Relaxed structures from a DFT study of WCl6 adsorbed on Si-terminated tetragonal WSi2(112) precovered with 18.5 W per nm²

They can include metastable forms and reference structures, such as a clean host or a free molecule. Learned potentials proposed many of the starting structures, and made any amorphous part.

A slab (Cl6Si60W48), relaxed in rev-vdW-DF2 with the first 48 atoms held:
114
Lattice="12.8777 0 0 -3.2607 9.6582 0 0 0 30" pbc="T T F"
Si 3.079 3.092 6
Si 9.518 3.092 6
Si -0.154 6.311 6
Si 6.285 6.311 6
Si 3.051 9.531 6
Si 9.49 9.531 6
Si 5.51 2.3 6.67
Si 11.949 2.3 6.67
Si 2.276 5.519 6.67
Si 8.715 5.519 6.67
Si -0.957 8.739 6.67
Si 5.482 8.739 6.67
W 1.479 1.485 7.321
W 7.918 1.485 7.321
W 4.685 4.705 7.321
W 11.124 4.705 7.321
W 1.451 7.924 7.321
W 7.89 7.924 7.321
Si 3.887 0.671 7.973
Si 10.326 0.671 7.973
Si 0.654 3.89 7.973
Si 7.093 3.89 7.973
Si 3.86 7.109 7.973
Si 10.299 7.109 7.973
Si 3.085 3.098 8.643
Si 9.524 3.098 8.643
Si -0.148 6.317 8.643
Si 6.29 6.317 8.643
Si 3.057 9.537 8.643
Si 9.496 9.537 8.643
W 5.493 2.283 9.294
W 11.932 2.283 9.294
W 2.26 5.503 9.294
W 8.699 5.503 9.294
W -0.973 8.722 9.294
W 5.465 8.722 9.294
Si 1.462 1.468 9.946
Si 7.901 1.468 9.946
Si 4.668 4.688 9.946
Si 11.107 4.688 9.946
Si 1.435 7.907 9.946
Si 7.874 7.907 9.946
Si 3.893 0.676 10.616
Si 10.332 0.676 10.616
Si 0.66 3.896 10.616
Si 7.099 3.896 10.616
Si 3.866 7.115 10.616
Si 10.304 7.115 10.616
W 3.071 3.081 11.283
W 9.508 3.081 11.287
W -0.168 6.308 11.295
W 6.271 6.308 11.284
W 3.047 9.512 11.291
W 9.484 9.536 11.311
Si 5.497 2.27 11.926
Si 8.695 5.498 11.91
Si -0.982 8.72 11.931
Si 5.454 8.706 11.94
Si 11.91 2.293 11.954
Si 2.257 5.476 11.951
Si 1.463 1.513 12.592
Si 7.905 1.47 12.613
Si 4.691 4.673 12.583
Si 11.095 4.707 12.576
Si 1.465 7.905 12.555
Si 7.887 7.919 12.579
W 7.1 3.894 13.185
W 3.915 0.667 13.256
W 10.317 0.688 13.251
W 0.646 3.909 13.256
W 3.866 7.079 13.261
W 10.296 7.142 13.263
Si 3.131 3.053 13.944
Si -0.132 6.252 13.915
Si 9.423 9.621 13.947
Si 9.468 3.036 14.043
Si 6.261 6.313 13.974
Si 3.082 9.501 13.966
Si 8.628 5.626 14.485
Si -0.96 8.85 14.506
Si 5.447 8.69 14.61
Si 5.573 2.192 14.656
Si 11.914 2.393 14.722
Si 2.257 5.406 14.742
W 1.517 7.912 15.114
W 1.456 1.638 15.176
W 4.844 4.6 15.17
W 10.977 4.805 15.152
W 7.876 7.935 15.2
W 7.952 1.327 15.293
W 10.477 0.648 15.989
W 7.513 3.818 15.976
W 4.062 6.897 16.083
W 3.769 0.667 16.177
W 0.426 4.071 16.209
W -0.752 7.102 16.322
W -2.752 8.956 16.398
W 2.954 3.623 16.653
W 6.752 6.178 16.808
W 9.531 6.25 16.827
W 10.074 3.098 16.925
W 2.973 9.341 16.86
W 5.538 2.373 17.164
W 1.835 6.343 17.227
W 5.576 8.652 17.174
W -0.434 1.785 17.265
W 0.676 8.48 17.96
W 8.146 4.145 18.314
Cl -2.968 9.597 18.731
Cl 3.917 3.353 18.839
Cl 6.446 7.336 19.005
Cl 11.254 2.938 19.113
Cl 9.576 5.913 19.226
Cl 7.052 2.242 19.281

A slab (Si60W47), relaxed in rev-vdW-DF2 with the first 48 atoms held:
107
Lattice="12.8777 0 0 -3.2607 9.6582 0 0 0 30" pbc="T T F"
Si 3.079 3.092 6
Si 9.518 3.092 6
Si -0.154 6.311 6
Si 6.285 6.311 6
Si 3.051 9.531 6
Si 9.49 9.531 6
Si 5.51 2.3 6.67
Si 11.949 2.3 6.67
Si 2.276 5.519 6.67
Si 8.715 5.519 6.67
Si -0.957 8.739 6.67
Si 5.482 8.739 6.67
W 1.479 1.485 7.321
W 7.918 1.485 7.321
W 4.685 4.705 7.321
W 11.124 4.705 7.321
W 1.451 7.924 7.321
W 7.89 7.924 7.321
Si 3.887 0.671 7.973
Si 10.326 0.671 7.973
Si 0.654 3.89 7.973
Si 7.093 3.89 7.973
Si 3.86 7.109 7.973
Si 10.299 7.109 7.973
Si 3.085 3.098 8.643
Si 9.524 3.098 8.643
Si -0.148 6.317 8.643
Si 6.29 6.317 8.643
Si 3.057 9.537 8.643
Si 9.496 9.537 8.643
W 5.493 2.283 9.294
W 11.932 2.283 9.294
W 2.26 5.503 9.294
W 8.699 5.503 9.294
W -0.973 8.722 9.294
W 5.465 8.722 9.294
Si 1.462 1.468 9.946
Si 7.901 1.468 9.946
Si 4.668 4.688 9.946
Si 11.107 4.688 9.946
Si 1.435 7.907 9.946
Si 7.874 7.907 9.946
Si 3.893 0.676 10.616
Si 10.332 0.676 10.616
Si 0.66 3.896 10.616
Si 7.099 3.896 10.616
Si 3.866 7.115 10.616
Si 10.304 7.115 10.616
W 3.071 3.082 11.299
W 9.507 3.079 11.273
W -0.154 6.308 11.303
W 6.267 6.31 11.278
W 3.053 9.517 11.308
W 9.475 9.533 11.305
Si 5.498 2.284 11.911
Si 8.712 5.525 11.865
Si -0.969 8.732 11.943
Si 11.911 2.274 11.96
Si 2.251 5.482 11.964
Si 5.445 8.701 11.953
Si 11.106 4.698 12.539
Si 1.46 1.49 12.608
Si 7.921 1.458 12.613
Si 4.678 4.69 12.592
Si 1.46 7.922 12.588
Si 7.875 7.916 12.577
W 3.926 0.669 13.211
W 7.116 3.939 13.159
W 10.302 7.15 13.215
W 10.311 0.678 13.278
W 0.651 3.901 13.269
W 3.849 7.076 13.281
Si -0.135 6.278 13.906
Si 9.436 9.532 13.938
Si 9.468 3.024 13.958
Si 3.061 3.089 13.963
Si 6.252 6.307 13.959
Si 3.076 9.49 14.009
Si 8.671 5.645 14.372
Si 5.801 2.324 14.52
Si 5.429 8.612 14.642
Si 11.846 2.337 14.723
Si -0.915 8.882 14.655
Si 2.18 5.426 14.774
W 10.979 4.742 15.083
W 1.379 1.566 15.206
W 4.849 4.631 15.222
W 7.845 7.867 15.221
W 1.447 8.022 15.21
W 7.979 1.299 15.387
W 3.911 1.428 15.937
W 7.852 3.867 15.985
W 10.492 0.611 16.094
W 0.424 3.995 16.227
W 3.773 6.885 16.228
W -0.911 6.847 16.299
W -2.829 8.972 16.437
W 6.533 6.101 16.731
W 2.954 3.869 16.802
W 9.228 6.162 16.759
W 2.921 9.576 16.814
W 10.307 3.059 16.867
W 5.84 2.63 17.064
W 5.429 8.569 17.115
W -0.202 9.086 17.227
W -0.304 1.66 17.335
W 1.464 6.185 17.285
